Relaxed structures from a DFT study of one He atom in amorphous Zr2Al2O7

They can include metastable forms, forms that only their symmetry keeps from distorting, and reference structures, such as a clean host or a free molecule. Many lattices were held, and may come from another functional. Learned potentials proposed many of the starting structures, and made any amorphous part.

A cell of the film with one added He (20 Al, 1 He, 70 O and 20 Zr atoms), relaxed in r2SCAN+rVV10:
111
Lattice="10.9056 -0.0565 -0.1702 -0.058 10.5838 0.0321 -0.1712 0.032 10.5591" pbc="T T T"
O 9.155 2.955 -0.087
O 3.352 5.023 0.102
Zr 4.083 6.978 0.202
Al 2.323 9.431 0.18
O 6.037 6.268 0.262
Zr 9.938 5.337 0.388
O 6.135 3.686 0.488
O 0.639 4.009 0.694
O 4.095 9.034 0.716
O 8.807 7.022 1.044
O 9.21 0.03 1.055
Zr 6.969 10.145 1.209
O 2.341 6.926 1.362
Zr 4.921 2.118 1.462
Zr 10.489 2.459 1.459
O 7.418 1.801 1.667
Al 6.094 5.067 1.663
O 3.257 0.963 1.827
Zr 2.122 4.924 1.82
O 6.533 8.298 1.944
O 2.07 9.419 2.023
O 5.484 0.224 2.292
O 9.227 3.914 2.266
O 4.656 5.925 2.3
O 3.398 3.379 2.351
O 0.411 0.818 2.466
O 0.189 5.953 2.454
Al 3.853 9.828 2.455
Zr 1.182 7.858 2.787
O 10.304 8.762 2.848
Al 9.746 10.478 2.836
O 7.102 5.954 2.943
Zr 8.414 7.769 2.861
O 5.828 3.525 2.978
O 0.836 3.342 3.157
O 8.044 9.885 3.171
Al 5.544 7.196 3.316
Zr 2.119 1.529 3.413
Zr 7.63 2.592 3.523
O 4.203 8.376 3.579
O 9.455 1.493 3.807
O 2.622 5.568 3.821
Zr 10.344 4.633 3.929
O 3.335 0.024 4.239
Zr 4.219 4.266 4.2
O 9.321 6.603 4.29
O 6.917 7.884 4.484
O 6.681 1.204 4.663
O 8.403 4.141 4.681
O 3.263 2.559 4.759
O 1.629 8.024 4.755
O 5.379 5.892 4.94
Zr 7.502 5.925 5.246
Al 3.507 9.025 5.203
Zr 7.12 9.825 5.168
O 0.988 0.861 5.257
Al 10.405 1.696 5.339
O 0.588 5.836 5.428
Al 2.335 6.421 5.362
Zr 4.691 1.331 5.648
O 9.271 9.245 5.555
O 5.148 9.821 5.708
O 5.402 3.333 5.764
O -0.003 3.437 5.753
Zr 10.487 7.588 5.973
O 3.622 7.453 6.231
He 7.724 2.595 6.251
O 2.927 5.018 6.377
O 9.345 1.151 6.627
O 9.004 6.393 6.736
Al 1.764 0.502 6.821
O 2.399 9.464 6.804
O 7.038 4.781 7.017
Zr 4.918 5.825 7.101
O 3.294 1.303 7.218
Zr 0.953 4.647 7.218
O 7.436 9.738 7.203
O 6.353 7.226 7.27
Al 9.197 10.005 7.306
O 5.713 1.453 7.48
Al 6.198 3.191 7.453
O 0.909 6.718 7.628
O 10.433 8.741 7.734
O 0.703 1.422 7.93
Al 8.517 5.191 7.94
Al 3.264 8.264 7.892
O 9.981 4.153 8.025
Al 6.374 8.735 8.15
O 4.889 4.111 8.315
O 4.7 9.324 8.388
Zr 9.611 2.138 8.526
O 7.538 2.798 8.62
O 1.931 3.575 8.692
O 4.065 6.747 8.67
O 9.209 0.159 8.945
Zr 4.472 0.674 8.879
Al 0.52 7.859 9.119
Al 1.723 1.835 9.384
Al 3.539 3.948 9.392
O 2.283 8.187 9.412
O 8.186 5.759 9.535
O 2.503 0.229 9.573
O 7.019 8.71 9.817
O 3.616 2.335 10.111
O -0.047 6.511 10.067
O 5.989 1.062 10.304
O 0.179 1.557 10.375
Al 7.206 2.6 10.431
Al 7.342 7.086 10.387
Al 10.161 10.442 10.362
O 0.336 9.175 10.485

A cell of the film with one added He (20 Al, 1 He, 70 O and 20 Zr atoms), relaxed in r2SCAN+rVV10:
111
Lattice="10.9056 -0.0565 -0.1702 -0.058 10.5838 0.0321 -0.1712 0.032 10.5591" pbc="T T T"
Al 7.375 2.551 -0.083
O 9.136 3.017 -0.094
Zr 4.011 7.029 0.136
O 3.436 5 0.178
Zr 9.974 5.426 0.322
O 5.96 6.284 0.302
Al 2.34 9.543 0.255
O 6.166 3.703 0.529
O 0.657 4.096 0.63
O 4.111 9.084 0.764
O 9.151 0.034 0.997
O 8.747 6.996 1.018
Zr 6.932 10.089 1.212
Zr 10.52 2.524 1.404
O 2.332 6.908 1.367
Zr 4.972 2.103 1.512
O 7.386 1.802 1.69
Al 6.055 5.068 1.704
O 3.264 0.94 1.815
Zr 2.153 4.911 1.856
O 6.491 8.247 2.012
O 2.077 9.412 2.097
O 5.499 0.207 2.349
O 9.242 3.866 2.325
O 0.404 0.849 2.352
O 3.407 3.35 2.394
O 0.161 5.96 2.423
O 4.627 5.844 2.463
Al 3.87 9.822 2.502
O 10.292 8.752 2.74
Al 9.737 10.466 2.732
Zr 1.164 7.834 2.818
Zr 8.411 7.731 2.856
O 5.827 3.507 3.04
O 7.117 5.916 2.976
O 0.878 3.368 3.068
O 8.049 9.835 3.13
Zr 2.128 1.521 3.378
Al 5.543 7.181 3.377
Zr 7.665 2.626 3.528
O 4.192 8.366 3.629
O 9.422 1.397 3.735
Zr 10.39 4.65 3.932
O 2.479 5.563 3.927
Zr 4.189 4.314 4.232
O 3.394 0.049 4.253
O 9.38 6.585 4.284
O 6.953 7.87 4.532
O 6.737 1.251 4.708
O 8.492 4.114 4.744
O 3.211 2.571 4.787
O 1.322 7.859 4.813
O 5.413 5.891 4.994
Zr 7.181 9.85 5.142
O 0.951 0.733 5.156
Al 10.332 1.512 5.254
Zr 7.548 5.898 5.251
Al 3.663 9.057 5.262
O 0.056 3.209 5.546
O 9.292 9.318 5.543
Zr 4.724 1.365 5.635
Al 2.176 6.397 5.566
O 5.226 9.853 5.718
O 5.382 3.359 5.783
O 0.478 5.638 5.786
Zr 10.525 7.651 6.025
O 3.611 7.429 6.173
O 2.899 4.934 6.425
O 9.235 1.188 6.588
Al 1.821 0.531 6.687
O 2.481 9.524 6.697
O 8.98 6.497 6.757
O 7.127 4.739 6.994
Zr 1.082 4.049 7.051
Zr 4.91 5.839 7.125
O 3.312 1.335 7.196
O 7.405 9.681 7.2
Al 9.129 10.034 7.304
Al 6.214 3.204 7.439
O 6.317 7.176 7.436
O 5.726 1.465 7.479
O 1.28 7.303 7.471
O 0.739 1.634 7.707
Al 2.995 8.147 7.827
O 10.374 8.846 7.765
O 10.061 4.138 7.906
Al 8.596 5.233 7.904
Al 6.305 8.75 8.183
O 4.948 4.141 8.339
O 4.623 9.303 8.399
Zr 9.477 2.194 8.481
O 7.521 2.787 8.627
O 3.903 6.703 8.643
O 2.087 3.454 8.78
O 9.165 0.218 8.91
Zr 4.496 0.661 8.878
He 1.637 5.621 9.01
Al 0.54 8.039 9.106
Al 1.627 1.809 9.289
Al 3.67 3.9 9.497
O 8.165 5.713 9.511
O 2.303 8.27 9.537
O 2.474 0.303 9.561
O -0.162 6.647 9.897
O 6.968 8.692 9.851
O 3.87 2.304 10.187
O 6.08 0.991 10.29
O 0.113 1.609 10.254
Al 7.284 7.034 10.347
Al 10.109 10.497 10.325
O 0.351 9.296 10.49

A cell of the film with one added He (20 Al, 1 He, 70 O and 20 Zr atoms), relaxed in r2SCAN+rVV10:
111
Lattice="10.9056 -0.0565 -0.1702 -0.058 10.5838 0.0321 -0.1712 0.032 10.5591" pbc="T T T"
O 9.179 3.007 -0.094
O 3.374 5.01 0.113
Zr 4.086 6.98 0.199
Al 2.324 9.425 0.182
O 6.048 6.277 0.262
Zr 9.931 5.348 0.443
O 6.147 3.692 0.489
O 4.106 9.037 0.718
O 0.643 4.033 0.81
O 8.814 7.039 1.048
O 9.23 0.028 1.059
Zr 6.989 10.151 1.222
O 2.351 6.934 1.359
Zr 4.932 2.121 1.472
Zr 10.486 2.446 1.494
O 7.453 1.813 1.677
Al 6.101 5.071 1.665
O 3.273 0.968 1.843
Zr 2.155 4.936 1.84
O 6.545 8.3 1.963
O 2.082 9.428 2.021
O 5.502 0.233 2.309
O 9.237 3.932 2.287
O 4.669 5.932 2.304
O 3.418 3.383 2.371
O 0.429 0.807 2.493
O 0.203 5.976 2.479
Al 3.868 9.833 2.455
Zr 1.201 7.869 2.794
Al 9.762 10.473 2.848
O 7.118 5.945 2.947
Zr 8.426 7.772 2.873
O 10.316 8.757 2.87
O 5.844 3.527 2.983
O 0.847 3.32 3.185
O 8.058 9.888 3.181
Al 5.555 7.208 3.317
Zr 2.127 1.528 3.432
Zr 7.638 2.594 3.559
O 4.216 8.384 3.582
O 9.473 1.505 3.789
O 2.638 5.576 3.824
Zr 10.375 4.63 3.936
Zr 4.233 4.262 4.215
O 3.345 0.027 4.255
O 9.327 6.591 4.288
O 6.934 7.88 4.498
O 6.718 1.206 4.705
O 8.439 4.104 4.73
O 3.279 2.559 4.78
O 1.671 8.041 4.753
O 5.394 5.895 4.947
Zr 7.511 5.9 5.221
Al 3.51 9.025 5.208
Zr 7.139 9.824 5.182
O 0.98 0.846 5.271
Al 10.407 1.707 5.332
O 0.601 5.86 5.427
Al 2.356 6.435 5.361
O 9.301 9.295 5.558
Zr 4.702 1.32 5.66
O 5.453 3.311 5.746
O 0.081 3.426 5.715
O 5.162 9.818 5.714
Zr 10.487 7.608 5.982
O 3.64 7.459 6.241
O 2.952 5.02 6.351
O 9.292 1.214 6.607
O 8.948 6.499 6.723
Al 1.766 0.5 6.83
O 2.402 9.461 6.816
O 7.048 4.782 7.005
Zr 4.936 5.831 7.114
O 3.303 1.294 7.227
Zr 0.976 4.641 7.183
O 7.455 9.729 7.215
Al 9.21 10.033 7.307
Al 6.228 3.181 7.433
O 6.347 7.222 7.354
O 5.723 1.446 7.487
O 0.899 6.721 7.626
O 10.436 8.754 7.746
O 9.898 4.18 7.795
O 0.697 1.428 7.934
Al 8.51 5.268 7.911
Al 3.265 8.261 7.901
Al 6.385 8.753 8.18
O 4.92 4.103 8.306
O 4.704 9.319 8.408
Zr 9.572 2.18 8.488
O 7.541 2.777 8.619
O 1.997 3.571 8.644
O 4.036 6.724 8.675
O 9.229 0.198 8.936
Zr 4.486 0.675 8.891
Al 0.516 7.841 9.13
Al 1.74 1.818 9.382
Al 3.574 3.947 9.392
O 2.281 8.181 9.42
He 0.097 3.488 9.524
O 8.205 5.773 9.534
O 2.514 0.216 9.569
O 7.035 8.735 9.845
O 3.628 2.33 10.117
O -0.039 6.463 10.06
O 6.004 1.064 10.319
O 0.22 1.534 10.423
Al 7.226 2.608 10.449
Al 7.352 7.095 10.385
Al 10.18 10.455 10.356
O 0.33 9.159 10.493

A cell of the film with one added He (20 Al, 1 He, 70 O and 20 Zr atoms), relaxed in r2SCAN+rVV10:
111
Lattice="10.9056 -0.0565 -0.1702 -0.058 10.5838 0.0321 -0.1712 0.032 10.5591" pbc="T T T"
Al 7.363 2.564 -0.107
O 9.102 2.997 -0.102
O 3.311 5.022 0.063
Zr 4.067 6.987 0.191
Al 2.31 9.493 0.179
O 6.017 6.291 0.259
Zr 9.915 5.38 0.384
O 6.207 3.731 0.526
He 2.117 2.375 0.654
O 0.584 4.067 0.682
O 4.086 9.059 0.696
O 9.19 0.061 1.027
O 8.782 7.048 1.043
Zr 6.983 10.142 1.207
Zr 10.451 2.497 1.419
O 2.341 6.934 1.361
Zr 4.996 2.133 1.503
O 7.395 1.812 1.708
Al 6.114 5.096 1.676
Zr 2.113 4.934 1.815
O 3.327 0.967 1.883
O 6.533 8.289 1.964
O 2.076 9.445 2.024
O 5.519 0.196 2.317
O 3.425 3.413 2.341
O 9.22 3.935 2.28
O 4.664 5.937 2.307
O 0.421 0.857 2.36
Al 3.874 9.833 2.441
O 0.189 5.975 2.468
Zr 1.183 7.875 2.783
O 10.315 8.789 2.807
Al 9.768 10.507 2.795
Zr 8.424 7.786 2.869
O 5.852 3.556 3.006
O 7.119 5.962 2.964
O 0.845 3.357 3.123
O 8.071 9.898 3.165
Al 5.554 7.217 3.316
Zr 2.114 1.534 3.397
Zr 7.647 2.615 3.564
O 4.194 8.385 3.577
O 9.483 1.517 3.765
O 2.616 5.575 3.826
Zr 10.368 4.63 3.929
Zr 4.226 4.281 4.185
O 3.319 0.038 4.286
O 9.336 6.611 4.286
O 6.929 7.9 4.498
O 6.691 1.238 4.693
O 3.256 2.573 4.747
O 8.443 4.128 4.734
O 1.569 7.999 4.762
O 5.382 5.908 4.945
O 0.943 0.835 5.157
Zr 7.509 5.929 5.235
Al 3.544 9.032 5.203
Zr 7.139 9.855 5.153
Al 10.385 1.697 5.341
Al 2.321 6.422 5.367
O 0.578 5.818 5.463
O 9.304 9.282 5.534
Zr 4.681 1.336 5.644
O 5.404 3.34 5.746
O 5.164 9.833 5.696
O 0.046 3.419 5.759
Zr 10.499 7.605 5.968
O 3.62 7.457 6.217
O 2.904 5.028 6.406
O 9.184 1.22 6.551
Al 1.768 0.465 6.687
O 8.991 6.433 6.725
O 2.392 9.441 6.767
O 7.052 4.78 7.002
Zr 4.911 5.855 7.103
O 3.263 1.274 7.202
Zr 0.96 4.65 7.227
O 7.436 9.713 7.173
O 6.343 7.228 7.321
Al 9.19 10.026 7.266
Al 6.173 3.217 7.419
O 5.686 1.481 7.479
O 0.9 6.724 7.647
O 10.422 8.761 7.721
O 0.596 1.285 7.751
Al 8.518 5.237 7.926
Al 3.263 8.289 7.89
O 9.968 4.166 8.017
Al 6.363 8.763 8.158
O 4.871 4.147 8.288
O 4.689 9.358 8.384
Zr 9.441 2.168 8.456
O 7.485 2.811 8.603
O 1.952 3.439 8.702
O 4.032 6.779 8.667
O 9.136 0.171 8.887
Zr 4.483 0.725 8.906
Al 0.509 7.903 9.115
Al 1.505 1.749 9.182
Al 3.557 3.894 9.408
O 2.266 8.264 9.398
O 8.177 5.793 9.52
O 2.487 0.363 9.639
O 7.011 8.732 9.823
O -0.067 6.577 10.086
O 0.036 1.602 10.232
O 3.964 2.369 10.154
O 6.11 1.006 10.286
Al 10.094 10.473 10.3
Al 7.322 7.105 10.38
O 0.324 9.251 10.457

A cell of the film with one added He (20 Al, 1 He, 70 O and 20 Zr atoms), relaxed in r2SCAN+rVV10:
111
Lattice="10.7148 -0.112 -0.1172 -0.1106 10.9551 0.1812 -0.1167 0.1838 10.5795" pbc="T T T"
O 4.947 0.805 0.146
O 9.446 2.409 0.055
O 8.859 7.258 0.188
O 7.807 10.585 0.208
Zr 9.885 0.264 0.422
O 1.389 7.543 0.536
O 6.897 5.353 0.559
O 9.502 5.032 0.872
Zr 3.044 0.318 0.987
O 3.624 9.012 1.014
O 0.852 3.253 1.349
Al 5.309 5.039 1.347
O 2.775 5.207 1.273
Al 8.185 6.175 1.504
O 7.575 2.989 1.589
O 0.951 10.916 1.595
O 4.776 6.659 1.662
Zr 5.53 8.508 1.832
O 9.582 9.362 1.945
Zr 9.625 3.315 2.123
Zr 2.769 7.106 2.154
O 9.785 1.182 2.268
O 3.226 2.276 2.334
O 7.405 7.538 2.458
He -0.068 6.807 2.679
Zr 2.148 3.942 2.796
Al 0.483 9.713 2.77
O 5.272 4.224 2.881
O 6.436 9.879 2.966
O 8.181 5.061 3.056
O 3.184 10.853 3.209
O 1.746 8.632 3.276
O 5.669 1.461 3.534
Zr 6.786 3.185 3.458
O 0.195 4.402 3.534
Zr 8.361 9.048 3.54
O 4.249 8.097 3.628
Al 3.878 1.431 3.733
O 2.427 5.872 3.776
Al 9.577 0.921 4.002
O 8.985 2.662 4.075
O 10.492 10.196 4.18
O 8.149 -0.007 4.308
Al 3.096 9.422 4.254
Al 6.204 10.917 4.429
Al 8.222 5.969 4.533
O 9.209 7.456 4.595
O 1.886 2.924 4.702
O 6.55 6.125 5.128
O 4.663 10.025 5.072
O 7.164 8.806 5.329
Zr 0 3.607 5.374
O 10.566 1.177 5.525
O 3.782 1.497 5.501
Zr 5.369 7.834 5.46
O 6.847 3.402 5.563
Al 2.359 6.04 5.57
O 9.328 5.277 5.767
O 3.856 4.81 5.855
O 2.13 9.814 5.858
Al 0.44 10.503 5.947
O 6.418 0.604 5.996
O 1.078 7.307 6.108
O 3.458 7.432 6.138
Al 10.066 7.259 6.202
O 1.348 4.751 6.337
Zr 2.874 3.118 6.616
Zr 5.718 4.825 6.617
O 9.867 9.135 6.678
O 9.303 3.017 7.045
Zr 7.544 9.91 7.023
Zr 4.389 10.95 7.016
Al 2.242 8.372 7.061
O 5.542 9.135 7.094
Zr 7.196 2.175 7.239
Al 10.268 1.455 7.4
O 8.661 0.633 7.502
O 5.182 2.949 7.46
Al 9.053 4.868 7.503
O 5.606 6.618 7.51
O 1.114 2.543 7.713
O 0.663 10.959 7.726
O 9.641 6.637 7.857
O 3.352 1.304 7.992
O 7.356 4.456 8.026
O 6.055 0.238 8.321
O 3.466 9.208 8.274
Al -0.12 9.541 8.448
O 3.196 4.16 8.524
O 7.526 8.653 8.508
O 1.137 8.309 8.599
Al 1.782 0.965 8.808
Zr 5.234 8.059 8.803
O 9.63 4.555 9.149
O 0.026 1.33 9.422
Zr 4.367 2.693 9.405
O 6.736 2.377 9.482
O 3.542 7.088 9.634
O 1.239 5.306 9.743
O 9.71 9.638 9.768
Zr 0.499 3.379 9.945
Al 3.032 5.376 9.949
Zr 10.453 6.584 9.855
Al 6.41 0.667 9.995
Al 2.433 8.718 9.974
O 2.065 10.51 10.011
O 2.394 2.127 10.188
Zr 7.834 4.013 10.189
Al 8.041 8.985 10.186
O 4.551 4.378 10.525
O 6.18 8.684 10.548

A cell of the film with one added He (20 Al, 1 He, 70 O and 20 Zr atoms), relaxed in r2SCAN+rVV10:
111
Lattice="10.7148 -0.112 -0.1172 -0.1106 10.9551 0.1812 -0.1167 0.1838 10.5795" pbc="T T T"
O 4.946 0.804 0.147
O 9.452 2.408 0.064
O 8.852 7.254 0.183
O 7.806 10.588 0.202
Zr 9.884 0.257 0.422
O 1.379 7.542 0.548
O 6.904 5.352 0.563
O 9.52 5.042 0.888
Zr 3.043 0.296 0.97
O 3.621 9.006 1.002
Al 5.313 5.041 1.345
O 2.779 5.207 1.277
O 0.856 3.236 1.366
Al 8.192 6.178 1.509
O 7.579 2.995 1.59
O 0.947 10.883 1.592
O 4.779 6.661 1.656
Zr 5.535 8.508 1.838
O 9.563 9.341 1.924
Zr 9.628 3.312 2.129
Zr 2.77 7.104 2.154
O 9.753 1.163 2.272
O 3.227 2.28 2.35
O 7.404 7.531 2.466
Zr 2.156 3.953 2.806
Al 0.46 9.671 2.756
O 5.268 4.228 2.881
O 6.45 9.875 2.975
O 8.177 5.054 3.06
O 3.248 10.834 3.175
O 1.75 8.631 3.272
He 1.295 1.142 3.507
O 5.704 1.465 3.528
Zr 6.793 3.209 3.462
O 0.191 4.417 3.535
O 4.252 8.094 3.626
Zr 8.372 9.044 3.552
Al 3.925 1.419 3.709
O 2.43 5.881 3.783
Al 9.555 0.921 4.009
O 8.988 2.663 4.08
Al 3.106 9.422 4.244
O 10.448 10.139 4.175
Al 6.211 10.918 4.43
Al 8.223 5.972 4.531
O 8.036 10.934 4.529
O 9.232 7.442 4.575
O 1.902 3.006 4.735
O 6.549 6.116 5.127
O 4.672 10.024 5.069
O 7.18 8.775 5.34
Zr 0.007 3.631 5.384
O 10.575 1.165 5.507
O 3.776 1.5 5.475
Zr 5.371 7.83 5.462
O 6.845 3.4 5.567
Al 2.356 6.049 5.58
O 9.323 5.283 5.774
O 2.126 9.823 5.84
O 3.856 4.827 5.872
Al 0.422 10.481 5.938
O 6.41 0.609 5.997
O 1.078 7.323 6.106
O 3.458 7.443 6.136
Al 10.066 7.249 6.202
O 1.334 4.78 6.374
Zr 2.876 3.128 6.619
Zr 5.722 4.828 6.623
O 9.858 9.124 6.681
O 9.307 3.017 7.042
Zr 7.543 9.908 7.019
Zr 4.387 10.956 7.007
Al 2.243 8.383 7.057
O 5.542 9.141 7.091
Zr 7.195 2.174 7.241
Al 10.269 1.452 7.388
O 8.66 0.634 7.493
O 5.178 2.951 7.461
Al 9.056 4.866 7.511
O 5.609 6.625 7.511
O 1.115 2.537 7.702
O 0.656 10.95 7.719
O 9.645 6.631 7.862
O 3.349 1.305 7.984
O 7.357 4.454 8.03
O 6.051 0.245 8.319
O 3.466 9.213 8.266
Al -0.122 9.534 8.448
O 3.189 4.157 8.533
O 7.521 8.658 8.511
O 1.139 8.307 8.601
Al 1.778 0.962 8.797
Zr 5.233 8.068 8.802
O 9.628 4.549 9.159
O 0.024 1.329 9.418
Zr 4.364 2.693 9.406
O 6.735 2.377 9.485
O 3.536 7.091 9.63
O 1.238 5.299 9.756
O 9.709 9.636 9.768
Zr 10.45 6.577 9.866
Al 6.407 0.666 9.994
Zr 0.502 3.372 9.957
Al 3.032 5.377 9.95
Al 2.43 8.711 9.973
O 2.056 10.504 10.002
O 2.392 2.118 10.185
Zr 7.834 4.008 10.196
Al 8.04 8.986 10.189
O 4.553 4.379 10.525
O 6.178 8.688 10.552

A cell of the film with one added He (20 Al, 1 He, 70 O and 20 Zr atoms), relaxed in r2SCAN+rVV10:
111
Lattice="10.7148 -0.112 -0.1172 -0.1106 10.9551 0.1812 -0.1167 0.1838 10.5795" pbc="T T T"
O 9.439 2.458 0.101
O 4.96 0.792 0.169
O 8.96 7.307 0.176
O 7.801 10.614 0.256
Zr 9.89 0.353 0.466
O 1.513 7.372 0.469
O 6.927 5.4 0.555
O 9.547 5.065 0.898
O 3.673 8.989 0.966
Zr 3.047 0.399 1.061
He 0.574 8.99 1.141
O 2.933 5.178 1.22
Al 5.296 5.067 1.301
O 0.849 3.293 1.355
O 1.058 0.145 1.519
Al 8.236 6.216 1.482
O 7.541 3.012 1.608
O 4.839 6.723 1.576
Zr 5.58 8.563 1.747
O 9.531 9.505 2.037
Zr 2.828 7.12 2.127
O 3.282 2.251 2.169
Zr 9.612 3.356 2.17
O 9.72 1.247 2.325
O 7.425 7.594 2.387
Zr 2.228 3.936 2.722
Al 0.486 9.825 2.817
O 5.239 4.277 2.851
O 8.204 5.078 3.032
O 6.402 9.912 2.992
O 1.753 8.675 3.221
O 3.139 10.925 3.319
Zr 6.718 3.198 3.456
O 5.54 1.536 3.607
O 0.292 4.242 3.611
O 4.275 8.114 3.593
Zr 8.341 9.041 3.564
O 2.458 5.878 3.727
Al 3.666 1.588 3.838
Al 9.525 0.936 4.04
O 8.915 2.681 4.12
Al 6.207 0.019 4.249
O 10.488 10.263 4.212
Al 3.104 9.429 4.267
O 2.394 2.84 4.498
Al 8.225 5.932 4.531
O 9.244 7.391 4.536
O 7.995 10.922 4.591
O 6.547 6.089 5.11
O 4.683 9.927 5.158
O 7.197 8.684 5.341
O 10.6 1.236 5.506
Zr -0.084 3.576 5.456
Al 2.412 5.997 5.533
Zr 5.375 7.821 5.488
O 3.799 1.335 5.633
O 6.825 3.381 5.579
O 9.307 5.17 5.74
O 3.892 4.828 5.883
O 2.094 9.765 5.87
O 6.383 0.596 6.013
Al 0.444 10.503 5.978
O 1.101 7.202 6.119
Al 10.093 7.28 6.148
O 1.419 4.627 6.18
O 3.467 7.429 6.171
O 9.919 9.117 6.52
Zr 2.942 3.048 6.614
Zr 5.736 4.811 6.624
Zr 7.59 9.947 6.894
O 9.314 3.023 7.103
Al 2.173 8.343 7.068
Zr 4.407 10.889 7.111
O 5.682 9.094 7.244
Zr 7.174 2.159 7.265
O 8.672 0.661 7.431
Al 10.282 1.453 7.423
O 5.161 2.932 7.463
Al 9.03 4.867 7.511
O 5.688 6.609 7.537
O 1.151 2.502 7.605
O 9.637 6.604 7.772
O 0.541 10.919 7.777
O 7.348 4.439 8.04
O 3.35 1.238 8.067
O 6.074 0.316 8.341
O 3.404 9.168 8.285
Al 10.255 9.395 8.331
O 8.271 8.947 8.444
O 3.188 4.107 8.508
O 0.98 8.342 8.614
Al 1.746 0.919 8.835
Zr 5.113 7.945 8.849
O 9.616 4.593 9.166
O 0.007 1.42 9.405
Zr 4.368 2.654 9.412
O 6.751 2.392 9.502
O 3.48 7.011 9.538
O 1.26 5.27 9.69
Zr 10.498 6.557 9.793
Al 3.047 5.311 9.91
Al 2.354 8.75 9.944
Al 6.424 0.693 10.022
Zr 0.497 3.39 9.973
O 9.891 9.804 9.998
O 2.043 10.523 10.094
O 2.37 2.145 10.183
Zr 7.817 4.031 10.211
Al 8.177 9.078 10.228
O 4.648 4.386 10.437
O 6.296 8.662 10.376

A cell of the film with one added He (20 Al, 1 He, 70 O and 20 Zr atoms), relaxed in r2SCAN+rVV10:
111
Lattice="10.7148 -0.112 -0.1172 -0.1106 10.9551 0.1812 -0.1167 0.1838 10.5795" pbc="T T T"
O 9.41 2.423 0.092
O 9.042 7.23 0.181
O 4.145 8.743 0.218
O 7.801 10.604 0.197
O 4.938 0.876 0.297
Zr 9.888 0.323 0.449
O 1.507 7.587 0.51
O 6.936 5.372 0.573
O 9.533 4.97 0.942
Zr 2.989 0.619 1.125
O 2.813 5.165 1.206
Al 5.326 4.987 1.306
O 0.812 3.197 1.392
O 1.031 0.069 1.511
Al 8.264 6.159 1.5
O 7.505 2.98 1.623
O 4.812 6.618 1.57
He 2.768 9.528 1.627
Zr 5.652 8.443 1.701
O 9.542 9.367 1.953
Zr 2.794 7.077 2.118
O 3.294 2.314 2.213
Zr 9.565 3.298 2.194
O 9.64 1.17 2.308
O 7.454 7.529 2.399
Zr 2.154 3.949 2.752
Al 0.449 9.73 2.785
O 5.229 4.235 2.873
O 6.437 9.868 2.957
O 8.171 5.04 3.069
O 4.164 8.314 3.21
O 1.675 8.596 3.277
O 3.078 10.959 3.37
Zr 6.702 3.15 3.486
Zr 8.35 9.028 3.546
O 5.538 1.474 3.635
O 0.249 4.165 3.645
O 2.407 5.862 3.691
Al 3.672 1.594 3.886
Al 9.47 0.905 4.029
O 8.862 2.635 4.135
O 10.411 10.214 4.163
Al 3.081 9.382 4.269
Al 6.082 10.891 4.433
O 2.412 2.846 4.503
O 9.222 7.37 4.545
Al 8.191 5.917 4.553
O 7.964 10.885 4.619
O 6.541 6.117 5.206
O 4.686 9.848 5.187
O 7.189 8.683 5.334
Zr 10.586 3.442 5.415
O 10.506 1.18 5.498
Al 2.382 6.029 5.48
O 6.771 3.398 5.602
O 3.829 1.367 5.664
O 9.275 5.152 5.761
O 3.387 7.582 5.801
Zr 5.429 7.828 5.781
O 2.036 9.824 5.83
O 3.848 4.91 5.923
Al 0.394 10.516 5.938
O 6.382 0.547 6.069
O 1.391 4.668 6.108
O 1.082 7.195 6.14
Al 10.078 7.281 6.143
O 9.911 9.127 6.492
Zr 2.884 3.09 6.613
Zr 5.691 4.845 6.676
Zr 7.665 9.928 6.87
Al 2.16 8.379 6.965
O 9.201 3.012 7.131
Zr 4.363 10.907 7.126
Zr 7.116 2.16 7.266
Al 10.227 1.45 7.431
O 1.006 2.598 7.404
O 5.796 9.152 7.421
O 8.615 0.658 7.503
O 5.128 2.979 7.469
Al 8.977 4.893 7.53
O 5.472 6.693 7.539
O 9.623 6.619 7.761
O 0.517 10.934 7.777
O 3.225 1.29 8.029
O 7.293 4.536 8.077
O 3.358 9.171 8.132
Al 10.255 9.409 8.324
O 8.389 8.966 8.446
O 5.785 0.493 8.462
O 3.11 4.053 8.523
O 0.967 8.352 8.587
Al 1.719 0.864 8.879
Zr 5.022 8.059 9.069
O 9.595 4.616 9.168
O 0.028 1.455 9.38
Zr 4.36 2.603 9.378
O 3.385 6.914 9.361
O 6.755 2.417 9.514
O 1.219 5.296 9.733
Al 3.024 5.273 9.898
Zr -0.169 6.756 9.862
Al 2.367 8.775 9.856
Zr 0.438 3.427 10.015
O 9.972 9.782 10.026
Al 6.393 0.741 10.101
O 2.122 10.537 10.129
O 2.323 2.182 10.195
Zr 7.82 4.038 10.215
Al 8.265 9.029 10.245
O 4.603 4.344 10.446
O 6.517 8.493 10.386
